Relaxed structures from a DFT study of Al on Ti's site at the prismatic ⟨a⟩ edge dislocation in Ti (P63/mmc)

They can include metastable forms and reference structures, such as a clean host or a free molecule. Learned potentials proposed many of the starting structures, and made any amorphous part.

The defect in the dipole's cell (AlTi647), relaxed in PBEsol with the first 422 atoms held:
648
Lattice="39.0903 0 0 1.3669 30.2865 0 0 0 9.1859" pbc="T T T"
Ti 26.39 1.419 0.001
Ti 29.386 1.387 0.001
Ti 32.385 1.411 0.001
Ti 23.411 1.481 0.001
Ti 35.373 1.464 0.001
Ti 38.375 1.549 0.001
Ti 20.424 1.571 0.001
Ti 2.349 1.72 0.001
Ti 17.387 1.731 0.001
Ti 5.351 1.794 0.001
Ti 8.366 1.8 0.001
Ti 11.387 1.804 0.001
Ti 14.396 1.802 0.001
Ti 24.913 3.932 0.001
Ti 27.893 3.876 0.001
Ti 30.874 3.868 0.001
Ti 33.861 3.909 0.001
Ti 21.937 4.013 0.001
Ti 36.849 3.979 0.001
Ti 0.764 4.079 0.001
Ti 18.945 4.115 0.001
Ti 3.854 4.269 0.001
Ti 6.862 4.295 0.001
Ti 9.87 4.295 0.001
Ti 12.877 4.305 0.001
Ti 15.878 4.289 0.001
Ti 26.432 6.398 0.001
Ti 29.382 6.362 0.001
Ti 32.337 6.375 0.001
Ti 35.302 6.436 0.001
Ti 23.477 6.478 0.001
Ti 38.282 6.525 0.001
Ti 2.228 6.642 0.002
Ti 20.506 6.574 0.001
Ti 17.483 6.685 0.001
Ti 5.391 6.898 0.001
Ti 8.375 6.884 0.002
Ti 11.351 6.891 0.001
Ti 14.333 6.92 0.001
Ti 33.71 8.913 0.002
Ti 36.578 9 0.001
Ti 39.423 9.109 0.001
Ti 19.377 9.171 0.001
Ti 3.113 9.296 0.001
Ti 16.602 9.344 0.001
Ti 5.839 9.607 0.001
Ti 8.523 9.632 0
Ti 11.192 9.638 0.001
Ti 13.875 9.627 0
Ti 37.869 11.627 0.001
Ti 1.561 11.802 0.001
Ti 4.327 12.024 0.001
Ti 15.372 12.058 0
Ti 7.117 12.158 0
Ti 9.85 12.176 0
Ti 12.583 12.172 0
Ti 39.161 14.312 0.001
Ti 2.85 14.49 0
Ti 5.649 14.619 0
Ti 14.035 14.642 0
Ti 8.451 14.713 0
Ti 11.234 14.721 0
Ti 1.383 16.986 0.001
Ti 4.19 17.102 0
Ti 7.008 17.199 0
Ti 12.66 17.216 0
Ti 9.834 17.254 0
Ti 38.987 19.47 0.001
Ti 2.712 19.585 0
Ti 5.546 19.679 0
Ti 8.393 19.742 0
Ti 14.098 19.705 0
Ti 11.25 19.751 0
Ti 1.205 22.046 0.001
Ti 4.048 22.139 0
Ti 6.919 22.209 0
Ti 9.806 22.24 0
Ti 12.693 22.23 0
Ti 15.567 22.177 0
Ti 38.474 24.483 0.001
Ti 2.381 24.583 0.001
Ti 5.343 24.656 0.001
Ti 8.299 24.703 0.001
Ti 11.252 24.716 0.001
Ti 14.201 24.69 0
Ti 36.793 26.791 0.001
Ti 39.858 26.967 0.001
Ti 3.774 27.076 0.001
Ti 6.763 27.138 0.001
Ti 15.732 27.129 0.001
Ti 18.709 27.059 0.001
Ti 9.754 27.17 0.001
Ti 12.748 27.167 0.001
Ti 32.27 29.225 0.001
Ti 23.264 29.322 0.001
Ti 35.273 29.254 0.001
Ti 38.268 29.313 0.001
Ti 2.236 29.48 0.001
Ti 20.234 29.476 0.001
Ti 5.241 29.573 0.001
Ti 8.236 29.614 0.001
Ti 11.249 29.623 0.001
Ti 14.257 29.614 0.001
Ti 17.243 29.571 0.001
Ti 24.876 0.684 2.297
Ti 27.874 0.656 2.298
Ti 30.893 0.656 2.298
Ti 33.896 0.686 2.298
Ti 21.884 0.766 2.297
Ti 36.899 0.769 2.298
Ti 0.867 0.935 2.298
Ti 18.854 0.921 2.297
Ti 3.864 1.004 2.298
Ti 6.856 1.041 2.298
Ti 9.875 1.048 2.298
Ti 12.889 1.037 2.298
Ti 15.872 0.995 2.297
Ti 26.385 3.129 2.298
Ti 29.379 3.104 2.298
Ti 32.376 3.125 2.298
Ti 23.403 3.187 2.298
Ti 35.368 3.178 2.298
Ti 20.412 3.292 2.297
Ti 38.373 3.281 2.298
Ti 2.346 3.454 2.298
Ti 5.339 3.489 2.298
Ti 8.357 3.471 2.298
Ti 11.383 3.473 2.298
Ti 14.395 3.491 2.297
Ti 17.376 3.454 2.297
Ti 24.949 5.619 2.298
Ti 27.9 5.572 2.298
Ti 30.854 5.567 2.298
Ti 33.814 5.604 2.298
Ti 22 5.694 2.297
Ti 36.776 5.669 2.298
Ti 0.678 5.772 2.298
Ti 19.022 5.796 2.297
Ti 3.771 5.925 2.298
Ti 6.843 5.861 2.298
Ti 9.865 5.852 2.298
Ti 12.887 5.869 2.298
Ti 15.95 5.94 2.297
Ti 32.266 8.056 2.298
Ti 35.148 8.111 2.298
Ti 20.787 8.239 2.297
Ti 38.002 8.199 2.298
Ti 1.756 8.311 2.298
Ti 7.156 8.42 2.299
Ti 9.861 8.409 2.297
Ti 12.566 8.43 2.298
Ti 17.958 8.35 2.297
Ti 4.507 8.522 2.297
Ti 15.214 8.545 2.297
Ti 36.501 10.655 2.298
Ti 39.325 10.765 2.298
Ti 3.027 10.933 2.298
Ti 8.491 11.031 2.296
Ti 11.216 11.036 2.297
Ti 16.682 10.976 2.297
Ti 5.783 11.106 2.297
Ti 13.925 11.126 2.296
Ti 37.844 13.247 2.298
Ti 1.539 13.408 2.297
Ti 4.312 13.583 2.297
Ti 15.382 13.616 2.296
Ti 7.101 13.678 2.296
Ti 9.845 13.676 2.296
Ti 12.59 13.691 2.296
Ti 39.16 15.911 2.297
Ti 2.842 16.089 2.297
Ti 5.642 16.208 2.297
Ti 14.029 16.231 2.296
Ti 8.444 16.283 2.297
Ti 11.225 16.29 2.296
Ti 1.352 18.601 2.297
Ti 4.16 18.729 2.297
Ti 6.988 18.82 2.297
Ti 12.653 18.835 2.297
Ti 9.82 18.866 2.297
Ti 38.881 21.12 2.297
Ti 2.621 21.239 2.297
Ti 5.482 21.335 2.297
Ti 8.358 21.395 2.297
Ti 11.242 21.402 2.297
Ti 14.12 21.357 2.297
Ti 36.908 23.605 2.297
Ti 39.953 23.716 2.297
Ti 3.851 23.811 2.297
Ti 15.668 23.847 2.297
Ti 6.816 23.886 2.297
Ti 9.772 23.919 2.297
Ti 12.721 23.905 2.297
Ti 35.276 25.988 2.297
Ti 38.375 26.168 2.297
Ti 2.291 26.268 2.297
Ti 5.279 26.346 2.297
Ti 17.201 26.312 2.297
Ti 8.265 26.399 2.297
Ti 11.247 26.414 2.297
Ti 14.226 26.38 2.297
Ti 33.778 28.474 2.297
Ti 36.784 28.528 2.297
Ti 21.695 28.668 2.297
Ti 39.85 28.698 2.297
Ti 3.764 28.789 2.297
Ti 6.75 28.849 2.297
Ti 15.731 28.833 2.297
Ti 18.706 28.764 2.297
Ti 9.744 28.885 2.297
Ti 12.745 28.879 2.297
Ti 26.39 1.419 4.594
Ti 29.386 1.387 4.594
Ti 32.385 1.41 4.594
Ti 23.411 1.481 4.594
Ti 35.373 1.464 4.594
Ti 38.375 1.549 4.594
Ti 20.424 1.571 4.594
Ti 2.349 1.72 4.594
Ti 17.387 1.73 4.594
Ti 5.351 1.794 4.594
Ti 8.366 1.8 4.594
Ti 11.387 1.803 4.594
Ti 14.396 1.802 4.594
Ti 24.913 3.932 4.594
Ti 27.893 3.875 4.594
Ti 30.874 3.868 4.594
Ti 33.861 3.909 4.594
Ti 21.937 4.013 4.594
Ti 36.849 3.979 4.594
Ti 0.764 4.079 4.594
Ti 18.945 4.115 4.594
Ti 3.854 4.269 4.594
Ti 6.862 4.295 4.594
Ti 9.87 4.295 4.594
Ti 12.877 4.305 4.594
Ti 15.878 4.289 4.594
Ti 26.432 6.398 4.594
Ti 29.382 6.362 4.594
Ti 32.337 6.375 4.594
Ti 35.302 6.436 4.594
Ti 23.477 6.478 4.594
Ti 38.282 6.525 4.594
Ti 2.228 6.642 4.595
Ti 20.506 6.574 4.594
Ti 17.483 6.685 4.594
Ti 5.39 6.898 4.594
Ti 8.375 6.884 4.595
Ti 11.351 6.89 4.594
Ti 14.332 6.92 4.594
Ti 33.71 8.913 4.595
Ti 36.578 9 4.594
Ti 39.423 9.109 4.594
Ti 19.377 9.171 4.594
Ti 3.113 9.296 4.594
Ti 16.602 9.344 4.594
Ti 5.839 9.607 4.594
Ti 8.523 9.632 4.593
Ti 11.192 9.638 4.594
Ti 13.875 9.628 4.593
Ti 37.869 11.626 4.594
Ti 1.561 11.802 4.594
Ti 4.327 12.024 4.593
Ti 15.372 12.058 4.593
Ti 7.117 12.158 4.593
Ti 9.85 12.176 4.593
Ti 12.583 12.172 4.593
Ti 39.161 14.313 4.594
Ti 2.85 14.49 4.593
Ti 5.649 14.619 4.593
Ti 14.035 14.642 4.593
Ti 8.451 14.714 4.593
Ti 11.234 14.721 4.593
Ti 1.383 16.986 4.594
Ti 4.19 17.102 4.593
Ti 7.008 17.199 4.593
Ti 12.66 17.216 4.593
Ti 9.834 17.254 4.593
Ti 38.987 19.47 4.594
Ti 2.712 19.585 4.593
Ti 5.546 19.679 4.593
Ti 8.393 19.742 4.593
Ti 14.098 19.705 4.593
Ti 11.25 19.751 4.593
Ti 1.205 22.046 4.594
Ti 4.048 22.139 4.593
Ti 6.919 22.209 4.593
Ti 9.806 22.24 4.593
Ti 12.693 22.23 4.593
Ti 15.567 22.177 4.593
Ti 38.474 24.483 4.594
Ti 2.381 24.582 4.593
Ti 5.343 24.656 4.594
Ti 8.299 24.703 4.593
Ti 11.252 24.716 4.593
Ti 14.201 24.69 4.593
Ti 36.793 26.791 4.594
Ti 39.858 26.967 4.594
Ti 3.774 27.076 4.594
Ti 6.763 27.138 4.594
Ti 15.732 27.129 4.594
Ti 18.709 27.059 4.594
Ti 9.754 27.17 4.594
Ti 12.748 27.167 4.594
Ti 32.27 29.225 4.594
Ti 23.264 29.322 4.594
Ti 35.273 29.254 4.594
Ti 38.268 29.313 4.594
Ti 2.236 29.48 4.594
Ti 20.234 29.476 4.594
Ti 5.241 29.573 4.594
Ti 8.236 29.614 4.594
Ti 11.249 29.623 4.594
Ti 14.257 29.615 4.594
Ti 17.243 29.571 4.594
Ti 24.876 0.684 6.89
Ti 27.874 0.656 6.89
Ti 30.893 0.656 6.891
Ti 33.896 0.685 6.891
Ti 21.884 0.766 6.89
Ti 36.899 0.769 6.89
Ti 0.867 0.935 6.891
Ti 18.854 0.92 6.89
Ti 3.864 1.004 6.89
Ti 6.856 1.041 6.891
Ti 9.875 1.048 6.891
Ti 12.889 1.037 6.89
Ti 15.872 0.995 6.89
Ti 26.385 3.129 6.891
Ti 29.379 3.104 6.891
Ti 32.376 3.125 6.891
Ti 23.403 3.187 6.89
Ti 35.368 3.178 6.891
Ti 20.412 3.292 6.89
Ti 38.373 3.281 6.891
Ti 2.346 3.454 6.891
Ti 5.339 3.489 6.891
Ti 8.357 3.471 6.891
Ti 11.383 3.473 6.891
Ti 14.395 3.491 6.89
Ti 17.376 3.454 6.89
Ti 24.949 5.619 6.891
Ti 27.901 5.572 6.891
Ti 30.854 5.567 6.891
Ti 33.814 5.604 6.891
Ti 22 5.694 6.89
Ti 36.776 5.669 6.891
Ti 0.678 5.773 6.891
Ti 19.022 5.796 6.89
Ti 3.771 5.925 6.891
Ti 6.843 5.861 6.89
Ti 9.865 5.852 6.891
Ti 12.887 5.869 6.891
Ti 15.95 5.94 6.89
Ti 32.266 8.056 6.891
Ti 35.148 8.111 6.891
Ti 20.787 8.239 6.89
Ti 38.002 8.199 6.891
Ti 1.756 8.311 6.891
Ti 7.156 8.42 6.893
Ti 9.861 8.409 6.89
Ti 12.566 8.43 6.89
Ti 17.958 8.35 6.89
Ti 4.507 8.522 6.89
Ti 15.214 8.545 6.89
Ti 36.501 10.655 6.891
Ti 39.325 10.765 6.891
Ti 3.027 10.933 6.891
Ti 8.491 11.031 6.889
Ti 11.216 11.037 6.89
Ti 16.682 10.977 6.89
Ti 5.783 11.106 6.89
Ti 13.925 11.126 6.889
Ti 37.844 13.247 6.891
Ti 1.539 13.408 6.89
Ti 4.312 13.583 6.89
Ti 15.382 13.616 6.889
Ti 7.101 13.678 6.889
Ti 9.845 13.676 6.89
Ti 12.59 13.691 6.889
Ti 39.16 15.911 6.89
Ti 2.842 16.089 6.89
Ti 5.642 16.209 6.89
Ti 14.029 16.231 6.89
Ti 8.444 16.283 6.89
Ti 11.226 16.29 6.89
Ti 1.352 18.601 6.89
Ti 4.16 18.729 6.89
Ti 6.988 18.82 6.89
Ti 12.653 18.835 6.89
Ti 9.82 18.866 6.89
Ti 38.881 21.12 6.891
Ti 2.621 21.239 6.89
Ti 5.482 21.335 6.89
Ti 8.358 21.395 6.89
Ti 11.242 21.402 6.89
Ti 14.12 21.357 6.89
Ti 36.907 23.605 6.89
Ti 39.953 23.716 6.89
Ti 3.851 23.811 6.89
Ti 15.668 23.847 6.89
Ti 6.816 23.886 6.89
Ti 9.772 23.919 6.89
Ti 12.721 23.905 6.89
Ti 35.276 25.987 6.89
Ti 38.375 26.168 6.89
Ti 2.291 26.268 6.89
Ti 5.279 26.346 6.89
Ti 17.201 26.312 6.89
Ti 8.265 26.399 6.89
Ti 11.247 26.414 6.89
Ti 14.226 26.38 6.89
Ti 33.778 28.474 6.89
Ti 36.784 28.528 6.89
Ti 21.695 28.668 6.89
Ti 39.85 28.698 6.89
Ti 3.764 28.789 6.89
Ti 6.75 28.849 6.89
Ti 15.731 28.832 6.89
Ti 18.706 28.764 6.89
Ti 9.744 28.885 6.89
Ti 12.745 28.879 6.89
Ti 27.943 8.896 0.001
Ti 30.826 8.879 0.001
Ti 25.071 8.963 0.001
Ti 22.214 9.063 0.001
Ti 29.382 11.425 -0.001
Ti 32.227 11.428 0.002
Ti 26.554 11.481 0.003
Ti 35.056 11.506 0.002
Ti 20.92 11.698 0.003
Ti 18.14 11.861 0.001
Ti 27.987 14.023 0.005
Ti 33.59 14.028 0
Ti 25.196 14.119 0.008
Ti 36.387 14.143 0.001
Ti 16.834 14.532 0
Ti 32.151 16.565 0
Ti 26.64 16.675 0.018
Ti 34.927 16.655 0
Ti 37.694 16.822 0.001
Ti 21.072 16.894 0.001
Ti 18.284 17.033 0.001
Ti 15.476 17.133 0
Ti 28.051 19.175 0.003
Ti 30.752 19.21 0.002
Ti 33.458 19.151 0.001
Ti 25.34 19.259 0.005
Ti 36.204 19.306 0.001
Ti 22.567 19.39 0.005
Ti 16.935 19.625 0.001
Ti 34.733 21.739 0.003
Ti 32.094 21.845 0.003
Ti 29.415 21.853 0.004
Ti 37.464 21.934 0.001
Ti 21.257 21.989 0.006
Ti 18.426 22.092 0.001
Ti 35.344 24.341 0.001
Ti 26.205 24.36 0.001
Ti 29.254 24.415 0
Ti 32.281 24.411 0.002
Ti 20.103 24.545 0
Ti 17.148 24.628 0.001
Ti 24.738 26.796 0
Ti 27.735 26.787 0
Ti 30.764 26.802 0.001
Ti 33.794 26.781 0.001
Ti 21.704 26.946 0.001
Ti 29.247 29.228 0.001
Ti 26.248 29.258 0.001
Ti 29.377 8.043 2.297
Ti 23.628 8.146 2.297
Ti 26.494 8.075 2.297
Ti 30.801 10.538 2.297
Ti 25.104 10.618 2.296
Ti 27.95 10.552 2.297
Ti 33.66 10.57 2.298
Ti 22.283 10.716 2.297
Ti 19.467 10.819 2.297
Ti 29.374 13.042 2.297
Ti 26.551 13.117 2.296
Ti 32.211 13.053 2.298
Ti 35.034 13.134 2.298
Ti 23.739 13.207 2.296
Ti 20.936 13.323 2.296
Ti 18.157 13.465 2.296
Ti 30.78 15.536 2.296
Ti 27.982 15.631 2.297
Ti 33.585 15.615 2.297
Ti 36.382 15.74 2.297
Ti 22.398 15.824 2.295
Ti 25.179 15.757 2.295
Ti 19.616 15.987 2.296
Ti 16.833 16.133 2.296
Ti 29.369 18.058 2.296
Ti 32.115 18.082 2.296
Al 26.637 18.24 2.295
Ti 34.901 18.202 2.296
Ti 23.892 18.3 2.295
Ti 37.666 18.415 2.297
Ti 21.11 18.513 2.296
Ti 18.313 18.656 2.296
Ti 15.486 18.759 2.296
Ti 28.097 20.644 2.294
Ti 30.741 20.605 2.297
Ti 33.407 20.625 2.296
Ti 25.418 20.859 2.295
Ti 36.118 20.921 2.297
Ti 22.677 21.031 2.296
Ti 19.845 21.165 2.296
Ti 16.989 21.277 2.296
Ti 27.778 23.354 2.296
Ti 30.759 23.371 2.297
Ti 33.745 23.352 2.297
Ti 24.655 23.544 2.295
Ti 21.619 23.655 2.296
Ti 18.631 23.756 2.297
Ti 26.246 25.981 2.297
Ti 29.253 25.974 2.297
Ti 32.266 25.974 2.297
Ti 23.181 26.117 2.297
Ti 20.18 26.224 2.297
Ti 24.732 28.517 2.297
Ti 27.735 28.471 2.297
Ti 30.756 28.474 2.297
Ti 27.943 8.896 4.593
Ti 30.826 8.879 4.594
Ti 25.071 8.963 4.593
Ti 22.214 9.063 4.593
Ti 29.382 11.425 4.595
Ti 32.227 11.427 4.593
Ti 26.553 11.481 4.589
Ti 35.056 11.506 4.594
Ti 23.735 11.585 4.594
Ti 20.92 11.698 4.591
Ti 18.14 11.861 4.593
Ti 27.988 14.019 4.588
Ti 30.795 13.961 4.596
Ti 33.59 14.028 4.595
Ti 25.197 14.12 4.582
Ti 36.387 14.143 4.594
Ti 22.391 14.216 4.594
Ti 19.617 14.381 4.596
Ti 16.834 14.532 4.593
Ti 29.43 16.539 4.614
Ti 32.152 16.564 4.594
Ti 23.831 16.724 4.62
Ti 26.637 16.676 4.571
Ti 34.927 16.655 4.594
Ti 37.694 16.822 4.593
Ti 21.073 16.895 4.591
Ti 18.284 17.033 4.592
Ti 15.475 17.133 4.593
Ti 28.051 19.173 4.587
Ti 30.752 19.208 4.592
Ti 33.459 19.151 4.591
Ti 25.342 19.262 4.586
Ti 36.204 19.306 4.593
Ti 22.566 19.391 4.587
Ti 19.763 19.523 4.596
Ti 16.935 19.625 4.592
Ti 34.733 21.739 4.593
Ti 26.764 21.76 4.614
Ti 32.094 21.844 4.587
Ti 24.057 21.88 4.599
Ti 29.415 21.853 4.588
Ti 37.464 21.934 4.594
Ti 21.257 21.99 4.587
Ti 18.426 22.092 4.592
Ti 35.344 24.341 4.593
Ti 23.091 24.45 4.594
Ti 26.205 24.361 4.591
Ti 29.253 24.415 4.593
Ti 32.281 24.411 4.593
Ti 20.103 24.545 4.593
Ti 17.148 24.628 4.593
Ti 24.738 26.796 4.594
Ti 27.734 26.788 4.594
Ti 30.764 26.802 4.593
Ti 33.794 26.781 4.593
Ti 21.704 26.946 4.593
Ti 29.247 29.228 4.594
Ti 26.248 29.259 4.593
Ti 29.377 8.043 6.891
Ti 23.627 8.146 6.89
Ti 26.494 8.072 6.89
Ti 27.947 10.548 6.889
Ti 30.804 10.539 6.89
Ti 25.107 10.611 6.89
Ti 33.66 10.57 6.891
Ti 22.28 10.715 6.889
Ti 19.468 10.819 6.89
Ti 29.368 13.049 6.891
Ti 32.211 13.047 6.89
Ti 26.546 13.095 6.889
Ti 35.036 13.133 6.891
Ti 23.746 13.213 6.888
Ti 20.938 13.312 6.889
Ti 18.154 13.464 6.889
Ti 30.792 15.538 6.89
Ti 27.962 15.59 6.889
Ti 33.59 15.616 6.89
Ti 25.207 15.688 6.889
Ti 36.383 15.74 6.89
Ti 22.38 15.821 6.888
Ti 19.611 15.992 6.889
Ti 16.833 16.132 6.889
Ti 29.387 18.091 6.889
Ti 32.124 18.085 6.889
Ti 26.635 18.151 6.888
Ti 34.904 18.203 6.89
Ti 23.882 18.348 6.887
Ti 37.667 18.416 6.89
Ti 21.113 18.502 6.889
Ti 18.308 18.655 6.889
Ti 15.485 18.759 6.889
Ti 28.099 20.619 6.888
Ti 30.753 20.618 6.89
Ti 33.412 20.628 6.889
Ti 25.396 20.832 6.889
Ti 36.12 20.922 6.89
Ti 22.644 21.028 6.888
Ti 19.84 21.174 6.889
Ti 16.988 21.277 6.889
Ti 27.792 23.36 6.89
Ti 30.767 23.378 6.889
Ti 33.745 23.353 6.89
Ti 24.667 23.545 6.889
Ti 21.619 23.649 6.889
Ti 18.628 23.759 6.889
Ti 26.247 25.983 6.89
Ti 29.256 25.975 6.89
Ti 32.268 25.973 6.89
Ti 23.179 26.119 6.89
Ti 20.182 26.222 6.89
Ti 24.733 28.517 6.89
Ti 27.736 28.472 6.89
Ti 30.756 28.474 6.89
Ti 23.735 11.585 9.184
Ti 30.795 13.961 9.183
Ti 22.392 14.216 9.184
Ti 19.617 14.381 9.183
Ti 29.43 16.538 9.165
Ti 23.831 16.727 9.155
Ti 19.763 19.522 9.183
Ti 26.763 21.761 9.169
Ti 24.056 21.88 9.179
Ti 23.091 24.45 9.184
